Relaxed structures from a DFT study of the reaction As2(g) → As2* (adsorption of a growth species) on clean Si(111)-2×2 with adatoms

They can include metastable forms and reference structures, such as a clean host or a free molecule. Learned potentials proposed many of the starting structures, and made any amorphous part.

A slab (As2H12Si99), relaxed in r2SCAN+rVV10 with the first 36 atoms held:
113
Lattice="13.3149 0 0 6.6575 11.5311 0 0 0 27.5" pbc="T T F"
H 0 0 6
H 6.657 0 6
H 3.329 1.922 6
H 9.986 1.922 6
H 6.658 3.844 6
H 13.315 3.844 6
H 3.329 5.766 6
H 9.986 5.766 6
H 6.657 7.687 6
H 13.315 7.687 6
H 9.986 9.609 6
H 16.644 9.609 6
Si 0 0 7.49
Si 6.657 0 7.49
Si 3.329 1.922 7.49
Si 9.986 1.922 7.49
Si 6.658 3.844 7.49
Si 13.315 3.844 7.49
Si 3.329 5.766 7.49
Si 9.986 5.766 7.49
Si 6.657 7.687 7.49
Si 13.315 7.687 7.49
Si 9.986 9.609 7.49
Si 16.644 9.609 7.49
Si 2.219 0 8.275
Si 8.877 0 8.275
Si 5.548 1.922 8.275
Si 12.205 1.922 8.275
Si 2.219 3.844 8.275
Si 8.877 3.844 8.275
Si 5.548 5.766 8.275
Si 12.205 5.766 8.275
Si 8.877 7.687 8.275
Si 15.534 7.687 8.275
Si 5.548 9.609 8.275
Si 12.205 9.609 8.275
Si 2.228 0.011 10.622
Si 8.869 0.007 10.639
Si 5.54 1.936 10.602
Si 12.22 1.925 10.633
Si 2.221 3.83 10.65
Si 8.869 3.837 10.622
Si 5.556 5.754 10.647
Si 12.217 5.767 10.594
Si 8.866 7.677 10.632
Si 15.529 7.691 10.628
Si 12.202 9.617 10.637
Si 18.853 9.601 10.592
Si 4.451 0.032 11.415
Si 7.733 1.929 11.42
Si 4.446 3.828 11.447
Si 11.095 3.866 11.37
Si 14.417 5.763 11.406
Si 4.44 7.692 11.396
Si 11.097 7.666 11.379
Si 7.749 9.627 11.358
Si 14.42 9.617 11.429
Si 17.771 11.52 11.379
Si 1.114 1.899 11.467
Si 7.784 5.745 11.453
Si 11.11 3.906 13.715
Si 11.117 7.622 13.727
Si 4.449 7.695 13.739
Si 7.71 9.64 13.698
Si 17.794 11.481 13.726
Si 4.468 0.089 13.782
Si 7.675 1.945 13.79
Si 4.454 3.808 13.814
Si 7.812 5.721 13.83
Si 14.405 5.757 13.752
Si 14.41 9.626 13.789
Si 1.117 1.868 13.851
Si 9.979 1.924 14.189
Si 9.991 9.617 14.179
Si 3.332 5.757 14.438
Si 13.3 3.805 14.518
Si 6.703 7.679 14.454
Si 16.638 9.614 14.54
Si 13.308 7.695 14.554
Si 3.311 1.935 14.73
Si 6.644 3.873 14.734
Si 10.027 5.763 14.713
Si 13.316 11.53 14.675
Si 19.946 11.489 14.717
Si 9.932 1.967 16.468
Si 9.969 9.67 16.459
Si 16.584 5.801 16.735
Si 6.734 7.681 16.774
Si 13.287 3.818 16.854
Si 13.231 7.683 16.908
Si 16.62 9.658 16.894
Si 6.558 0.17 17.092
Si 3.391 1.978 17.154
Si 6.567 3.81 17.172
Si 10.202 5.761 17.18
Si 19.86 11.355 17.195
Si 15.476 7.728 17.549
Si 8.904 0.148 17.58
Si 12.054 1.902 17.595
Si 8.928 3.774 17.636
Si 8.987 7.796 17.58
Si 12.064 9.651 17.565
Si 8.907 11.442 17.639
Si 15.458 3.968 17.743
Si 5.457 5.929 17.657
Si 5.417 9.284 17.82
Si 12.488 5.723 17.948
Si 5.512 1.961 18.208
Si 9.984 1.93 18.886
Si 9.979 9.61 18.874
As 4.981 7.39 19.615
Si 14.484 5.119 19.729
As 15.772 7.348 19.848

A slab (As2H12Si99), relaxed in r2SCAN+rVV10 with the first 36 atoms held:
113
Lattice="13.3149 0 0 6.6575 11.5311 0 0 0 27.5" pbc="T T F"
H 0 0 6
H 6.657 0 6
H 3.329 1.922 6
H 9.986 1.922 6
H 6.658 3.844 6
H 13.315 3.844 6
H 3.329 5.766 6
H 9.986 5.766 6
H 6.657 7.687 6
H 13.315 7.687 6
H 9.986 9.609 6
H 16.644 9.609 6
Si 0 0 7.49
Si 6.657 0 7.49
Si 3.329 1.922 7.49
Si 9.986 1.922 7.49
Si 6.658 3.844 7.49
Si 13.315 3.844 7.49
Si 3.329 5.766 7.49
Si 9.986 5.766 7.49
Si 6.657 7.687 7.49
Si 13.315 7.687 7.49
Si 9.986 9.609 7.49
Si 16.644 9.609 7.49
Si 2.219 0 8.275
Si 8.877 0 8.275
Si 5.548 1.922 8.275
Si 12.205 1.922 8.275
Si 2.219 3.844 8.275
Si 8.877 3.844 8.275
Si 5.548 5.766 8.275
Si 12.205 5.766 8.275
Si 8.877 7.687 8.275
Si 15.534 7.687 8.275
Si 5.548 9.609 8.275
Si 12.205 9.609 8.275
Si 5.57 1.922 10.6
Si 12.205 1.915 10.634
Si 2.218 3.838 10.632
Si 8.865 3.843 10.635
Si 5.548 5.769 10.628
Si 12.194 5.753 10.595
Si 8.867 7.686 10.639
Si 15.536 7.711 10.625
Si 12.216 9.612 10.633
Si 18.858 9.626 10.597
Si 8.883 11.525 10.624
Si 15.529 11.524 10.652
Si 4.456 0.023 11.391
Si 1.117 1.903 11.415
Si 7.763 1.919 11.445
Si 4.452 3.822 11.385
Si 11.088 3.844 11.405
Si 7.757 5.766 11.441
Si 14.407 5.788 11.351
Si 4.454 7.714 11.388
Si 11.11 7.673 11.381
Si 7.739 9.615 11.406
Si 17.757 11.521 11.431
Si 14.417 9.604 11.481
Si 4.485 0.068 13.744
Si 4.48 3.776 13.735
Si 14.369 5.805 13.687
Si 11.132 7.634 13.73
Si 4.481 7.754 13.739
Si 1.133 1.881 13.768
Si 7.745 1.92 13.815
Si 11.101 3.854 13.757
Si 7.737 5.771 13.806
Si 7.684 9.63 13.766
Si 17.783 11.479 13.794
Si 14.411 9.597 13.872
Si 3.336 5.764 14.157
Si 9.984 9.617 14.177
Si 13.362 3.837 14.427
Si 10.011 1.889 14.455
Si 3.324 1.924 14.639
Si 9.961 5.772 14.557
Si 13.313 0.026 14.693
Si 6.655 3.853 14.652
Si 6.66 7.694 14.661
Si 13.294 7.665 14.697
Si 16.636 9.594 14.654
Si 13.314 11.527 14.675
Si 16.663 5.865 16.432
Si 9.979 9.672 16.455
Si 13.394 3.874 16.742
Si 9.955 2.034 16.77
Si 9.942 5.836 16.919
Si 3.486 1.951 17.047
Si 6.522 3.794 17.042
Si 16.749 9.637 17.037
Si 6.546 0.131 17.069
Si 6.561 7.893 17.07
Si 19.894 11.515 17.108
Si 13.231 7.573 17.15
Si 2.322 3.992 17.501
Si 8.814 3.901 17.637
Si 5.421 5.841 17.563
Si 15.582 7.615 17.609
Si 8.899 7.875 17.575
Si 12.059 9.627 17.62
Si 8.923 11.487 17.562
Si 8.841 0.027 17.712
Si 12.106 5.535 17.743
Si 12.184 2.095 17.771
Si 5.541 1.964 18.174
Si 18.824 9.69 18.169
Si 16.632 5.775 18.844
Si 9.955 9.663 18.866
Si 10.26 1.172 19.207
As 11.907 3.884 19.583
As 9.487 3.419 19.902

A slab (As2H12Si99), relaxed in r2SCAN+rVV10 with the first 36 atoms held:
113
Lattice="13.3149 0 0 6.6575 11.5311 0 0 0 27.5" pbc="T T F"
H 0 0 6
H 6.657 0 6
H 3.329 1.922 6
H 9.986 1.922 6
H 6.658 3.844 6
H 13.315 3.844 6
H 3.329 5.766 6
H 9.986 5.766 6
H 6.657 7.687 6
H 13.315 7.687 6
H 9.986 9.609 6
H 16.644 9.609 6
Si 0 0 7.49
Si 6.657 0 7.49
Si 3.329 1.922 7.49
Si 9.986 1.922 7.49
Si 6.658 3.844 7.49
Si 13.315 3.844 7.49
Si 3.329 5.766 7.49
Si 9.986 5.766 7.49
Si 6.657 7.687 7.49
Si 13.315 7.687 7.49
Si 9.986 9.609 7.49
Si 16.644 9.609 7.49
Si 2.219 0 8.275
Si 8.877 0 8.275
Si 5.548 1.922 8.275
Si 12.205 1.922 8.275
Si 2.219 3.844 8.275
Si 8.877 3.844 8.275
Si 5.548 5.766 8.275
Si 12.205 5.766 8.275
Si 8.877 7.687 8.275
Si 15.534 7.687 8.275
Si 5.548 9.609 8.275
Si 12.205 9.609 8.275
Si 2.215 0.01 10.632
Si 5.54 1.934 10.593
Si 12.212 1.92 10.634
Si 2.216 3.84 10.639
Si 8.873 3.851 10.632
Si 5.549 5.766 10.638
Si 12.225 5.766 10.598
Si 8.873 7.681 10.632
Si 15.531 7.691 10.639
Si 5.54 9.597 10.593
Si 12.212 9.612 10.634
Si 15.53 11.522 10.632
Si 4.45 0.024 11.388
Si 7.743 1.919 11.379
Si 4.442 3.834 11.417
Si 11.107 3.866 11.382
Si 7.765 5.766 11.449
Si 14.423 5.766 11.431
Si 11.107 7.665 11.382
Si 17.757 7.697 11.417
Si 7.743 9.613 11.38
Si 17.765 11.507 11.388
Si 14.423 1.922 11.454
Si 14.423 9.609 11.454
Si 4.474 0.072 13.739
Si 7.697 1.91 13.727
Si 11.13 3.911 13.73
Si 11.13 7.621 13.73
Si 7.697 9.622 13.727
Si 17.79 11.46 13.739
Si 14.418 1.92 13.827
Si 4.459 3.8 13.773
Si 7.77 5.766 13.821
Si 14.399 5.766 13.796
Si 17.773 7.731 13.773
Si 14.418 9.612 13.827
Si 9.99 1.92 14.16
Si 9.99 9.611 14.16
Si 3.36 5.766 14.413
Si 3.314 1.921 14.647
Si 6.669 3.836 14.613
Si 13.308 3.836 14.634
Si 9.979 5.766 14.644
Si 6.668 7.696 14.613
Si 13.309 7.696 14.634
Si 16.629 9.611 14.646
Si 13.313 0.004 14.651
Si 13.313 11.528 14.651
Si 9.97 1.911 16.435
Si 9.97 9.627 16.435
Si 16.593 5.768 16.723
Si 3.43 1.899 17.041
Si 6.633 3.662 16.998
Si 13.188 3.934 17.018
Si 10.14 5.768 17.048
Si 13.187 7.6 17.017
Si 6.634 7.871 16.998
Si 16.746 9.636 17.04
Si 6.559 0.143 17.057
Si 19.873 11.39 17.057
Si 5.65 5.766 17.504
Si 8.903 0.111 17.566
Si 12.067 1.901 17.563
Si 8.952 3.745 17.556
Si 15.494 3.859 17.624
Si 15.493 7.676 17.623
Si 8.953 7.79 17.556
Si 12.067 9.632 17.563
Si 8.902 11.424 17.567
Si 5.513 1.942 18.165
Si 12.215 5.766 18.155
Si 18.828 9.59 18.165
Si 9.973 1.919 18.841
Si 9.973 9.615 18.841
Si 4.232 5.767 19.309
As 15.749 4.472 19.966
As 15.75 7.063 19.966

A slab (As2H12Si99), relaxed in r2SCAN+rVV10 with the first 36 atoms held:
113
Lattice="13.3149 0 0 6.6575 11.5311 0 0 0 27.5" pbc="T T F"
H 0 0 6
H 6.657 0 6
H 3.329 1.922 6
H 9.986 1.922 6
H 6.658 3.844 6
H 13.315 3.844 6
H 3.329 5.766 6
H 9.986 5.766 6
H 6.657 7.687 6
H 13.315 7.687 6
H 9.986 9.609 6
H 16.644 9.609 6
Si 0 0 7.49
Si 6.657 0 7.49
Si 3.329 1.922 7.49
Si 9.986 1.922 7.49
Si 6.658 3.844 7.49
Si 13.315 3.844 7.49
Si 3.329 5.766 7.49
Si 9.986 5.766 7.49
Si 6.657 7.687 7.49
Si 13.315 7.687 7.49
Si 9.986 9.609 7.49
Si 16.644 9.609 7.49
Si 2.219 0 8.275
Si 8.877 0 8.275
Si 5.548 1.922 8.275
Si 12.205 1.922 8.275
Si 2.219 3.844 8.275
Si 8.877 3.844 8.275
Si 5.548 5.766 8.275
Si 12.205 5.766 8.275
Si 8.877 7.687 8.275
Si 15.534 7.687 8.275
Si 5.548 9.609 8.275
Si 12.205 9.609 8.275
Si 2.213 0.012 10.637
Si 5.556 1.922 10.592
Si 12.216 1.924 10.645
Si 8.882 3.847 10.637
Si 15.518 3.839 10.632
Si 5.556 5.765 10.63
Si 12.196 5.756 10.598
Si 8.877 7.692 10.627
Si 15.527 7.684 10.634
Si 12.211 9.61 10.636
Si 18.856 9.62 10.594
Si 15.535 11.523 10.634
Si 4.447 0.024 11.392
Si 7.756 1.919 11.397
Si 4.435 3.822 11.37
Si 11.107 3.853 11.428
Si 7.776 5.775 11.428
Si 14.39 5.762 11.407
Si 4.45 7.705 11.38
Si 11.108 7.669 11.394
Si 7.742 9.613 11.388
Si 14.426 9.603 11.443
Si 17.761 11.524 11.414
Si 1.115 1.925 11.478
Si 4.474 0.06 13.746
Si 7.723 1.909 13.746
Si 4.452 3.778 13.713
Si 11.132 7.62 13.748
Si 4.479 7.743 13.726
Si 7.689 9.611 13.739
Si 11.122 3.879 13.792
Si 7.783 5.792 13.787
Si 14.335 5.754 13.769
Si 14.431 9.588 13.809
Si 17.785 11.485 13.77
Si 1.12 1.927 13.867
Si 16.638 5.764 14.174
Si 9.981 9.604 14.178
Si 9.983 1.908 14.353
Si 6.653 3.872 14.515
Si 6.659 7.682 14.638
Si 16.645 9.596 14.617
Si 13.327 11.504 14.605
Si 0.009 0.003 14.651
Si 3.346 1.923 14.685
Si 13.311 3.828 14.709
Si 9.978 5.769 14.653
Si 13.312 7.693 14.666
Si 16.554 5.802 16.45
Si 9.952 9.664 16.455
Si 9.91 2.016 16.647
Si 6.563 3.902 16.859
Si 6.631 0.035 16.998
Si 6.561 7.848 17.042
Si 16.788 9.594 16.994
Si 19.883 11.43 17.037
Si 3.44 1.963 17.119
Si 13.21 3.959 17.125
Si 10.087 5.829 17.05
Si 13.2 7.571 17.076
Si 8.927 0.005 17.639
Si 8.793 3.904 17.609
Si 15.563 3.985 17.63
Si 5.373 5.831 17.553
Si 15.545 7.626 17.562
Si 8.9 7.829 17.564
Si 12.045 9.612 17.593
Si 8.908 11.464 17.603
Si 12.078 1.9 17.685
Si 5.701 1.993 17.865
Si 18.839 9.634 18.148
Si 12.153 5.779 18.193
Si 16.638 5.82 18.864
Si 9.948 9.622 18.868
Si 10.092 1.477 19.098
As 8.584 3.236 19.923
As 6.436 2.131 20.089

A slab (As2H12Si99), relaxed in r2SCAN+rVV10 with the first 36 atoms held:
113
Lattice="13.3149 0 0 6.6575 11.5311 0 0 0 27.5" pbc="T T F"
H 0 0 6
H 6.657 0 6
H 3.329 1.922 6
H 9.986 1.922 6
H 6.658 3.844 6
H 13.315 3.844 6
H 3.329 5.766 6
H 9.986 5.766 6
H 6.657 7.687 6
H 13.315 7.687 6
H 9.986 9.609 6
H 16.644 9.609 6
Si 0 0 7.49
Si 6.657 0 7.49
Si 3.329 1.922 7.49
Si 9.986 1.922 7.49
Si 6.658 3.844 7.49
Si 13.315 3.844 7.49
Si 3.329 5.766 7.49
Si 9.986 5.766 7.49
Si 6.657 7.687 7.49
Si 13.315 7.687 7.49
Si 9.986 9.609 7.49
Si 16.644 9.609 7.49
Si 2.219 0 8.275
Si 8.877 0 8.275
Si 5.548 1.922 8.275
Si 12.205 1.922 8.275
Si 2.219 3.844 8.275
Si 8.877 3.844 8.275
Si 5.548 5.766 8.275
Si 12.205 5.766 8.275
Si 8.877 7.687 8.275
Si 15.534 7.687 8.275
Si 5.548 9.609 8.275
Si 12.205 9.609 8.275
Si 2.226 0.004 10.634
Si 5.561 1.925 10.598
Si 12.212 1.917 10.634
Si 2.216 3.839 10.636
Si 8.871 3.841 10.637
Si 5.544 5.767 10.627
Si 12.202 5.759 10.592
Si 8.873 7.68 10.63
Si 15.527 7.698 10.637
Si 12.218 9.621 10.632
Si 18.857 9.621 10.594
Si 15.527 11.523 10.645
Si 4.459 0.028 11.407
Si 1.115 1.917 11.443
Si 7.753 1.917 11.428
Si 4.448 3.824 11.394
Si 11.104 3.851 11.397
Si 7.754 5.763 11.428
Si 14.399 5.77 11.392
Si 11.116 7.68 11.37
Si 17.763 7.711 11.388
Si 7.746 9.607 11.38
Si 17.755 11.521 11.414
Si 14.419 9.606 11.478
Si 4.479 3.778 13.748
Si 11.128 3.875 13.746
Si 14.355 5.765 13.746
Si 11.146 7.643 13.713
Si 17.79 7.756 13.739
Si 7.699 9.602 13.726
Si 4.493 0.071 13.769
Si 1.125 1.905 13.809
Si 7.723 1.917 13.792
Si 7.737 5.765 13.788
Si 17.778 11.481 13.77
Si 14.415 9.603 13.867
Si 3.335 5.767 14.178
Si 9.99 9.614 14.174
Si 9.999 1.918 14.353
Si 9.964 5.784 14.515
Si 13.332 3.819 14.605
Si 6.661 7.684 14.638
Si 6.668 11.523 14.617
Si 3.325 1.927 14.666
Si 6.659 3.853 14.653
Si 13.306 7.672 14.685
Si 16.637 9.603 14.651
Si 13.331 11.527 14.709
Si 16.614 5.823 16.455
Si 10.001 9.706 16.45
Si 9.943 2.035 16.647
Si 9.983 5.877 16.859
Si 13.298 3.885 16.998
Si 6.567 7.851 17.042
Si 16.776 9.636 17.037
Si 6.599 11.399 16.994
Si 6.61 0.149 17.125
Si 3.487 1.964 17.077
Si 6.552 3.789 17.051
Si 13.224 7.612 17.119
Si 12.176 1.881 17.64
Si 8.866 3.947 17.609
Si 15.612 3.984 17.593
Si 5.415 5.816 17.565
Si 15.577 7.627 17.603
Si 8.908 7.873 17.553
Si 12.069 9.655 17.63
Si 8.925 11.491 17.562
Si 8.959 0.1 17.685
Si 12.068 5.668 17.864
Si 18.853 9.643 18.148
Si 5.562 1.974 18.193
Si 16.652 5.806 18.868
Si 9.942 9.641 18.864
Si 10.318 1.608 19.098
As 9.549 3.793 19.923
As 11.581 5.1 20.088

A slab (As2H12Si99), relaxed in r2SCAN+rVV10 with the first 36 atoms held:
113
Lattice="13.3149 0 0 6.6575 11.5311 0 0 0 27.5" pbc="T T F"
H 0 0 6
H 6.657 0 6
H 3.329 1.922 6
H 9.986 1.922 6
H 6.658 3.844 6
H 13.315 3.844 6
H 3.329 5.766 6
H 9.986 5.766 6
H 6.657 7.687 6
H 13.315 7.687 6
H 9.986 9.609 6
H 16.644 9.609 6
Si 0 0 7.49
Si 6.657 0 7.49
Si 3.329 1.922 7.49
Si 9.986 1.922 7.49
Si 6.658 3.844 7.49
Si 13.315 3.844 7.49
Si 3.329 5.766 7.49
Si 9.986 5.766 7.49
Si 6.657 7.687 7.49
Si 13.315 7.687 7.49
Si 9.986 9.609 7.49
Si 16.644 9.609 7.49
Si 2.219 0 8.275
Si 8.877 0 8.275
Si 5.548 1.922 8.275
Si 12.205 1.922 8.275
Si 2.219 3.844 8.275
Si 8.877 3.844 8.275
Si 5.548 5.766 8.275
Si 12.205 5.766 8.275
Si 8.877 7.687 8.275
Si 15.534 7.687 8.275
Si 5.548 9.609 8.275
Si 12.205 9.609 8.275
Si 8.869 0.004 10.635
Si 5.539 1.931 10.598
Si 12.214 1.923 10.63
Si 2.224 3.84 10.637
Si 8.861 3.849 10.632
Si 5.559 5.764 10.645
Si 12.213 5.766 10.592
Si 8.871 7.676 10.637
Si 15.535 7.696 10.634
Si 5.541 9.598 10.594
Si 12.211 9.609 10.636
Si 8.877 11.527 10.627
Si 4.45 0.019 11.395
Si 1.118 1.912 11.428
Si 7.733 1.926 11.407
Si 4.449 3.834 11.427
Si 11.092 3.865 11.371
Si 14.414 5.769 11.397
Si 4.446 7.694 11.414
Si 11.105 7.663 11.392
Si 7.742 9.606 11.388
Si 14.426 9.616 11.443
Si 17.766 11.514 11.379
Si 7.773 5.763 11.478
Si 4.474 0.068 13.749
Si 11.109 3.91 13.713
Si 14.381 5.779 13.746
Si 11.132 7.628 13.745
Si 7.689 9.608 13.739
Si 17.794 11.476 13.726
Si 1.126 1.897 13.788
Si 7.677 1.935 13.768
Si 4.465 3.809 13.791
Si 4.47 7.735 13.77
Si 14.431 9.632 13.81
Si 7.778 5.762 13.867
Si 9.98 1.923 14.174
Si 9.982 9.614 14.177
Si 16.641 5.779 14.351
Si 13.31 3.816 14.515
Si 13.317 0.006 14.638
Si 13.328 7.715 14.606
Si 16.645 9.623 14.617
Si 3.32 1.92 14.653
Si 6.653 3.861 14.708
Si 10.004 5.765 14.685
Si 6.667 7.686 14.652
Si 13.312 11.526 14.665
Si 9.898 1.892 16.45
Si 9.953 9.561 16.455
Si 16.57 5.677 16.646
Si 13.223 3.788 16.859
Si 13.287 7.654 16.999
Si 6.57 7.791 17.038
Si 16.789 9.629 16.995
Si 19.875 11.373 17.042
Si 6.545 0.119 17.076
Si 3.43 1.862 17.051
Si 6.552 3.731 17.125
Si 10.098 5.729 17.118
Si 8.89 0.066 17.563
Si 12.031 1.859 17.552
Si 8.905 3.706 17.629
Si 15.453 3.788 17.61
Si 15.585 7.686 17.638
Si 8.91 7.759 17.603
Si 12.047 9.609 17.593
Si 8.899 11.393 17.565
Si 5.42 5.79 17.686
Si 12.359 5.696 17.866
Si 18.84 9.586 18.149
Si 5.497 1.91 18.192
Si 9.981 1.871 18.864
Si 9.949 9.599 18.868
Si 16.747 6.212 19.098
As 15.241 4.454 19.924
As 13.092 5.557 20.09
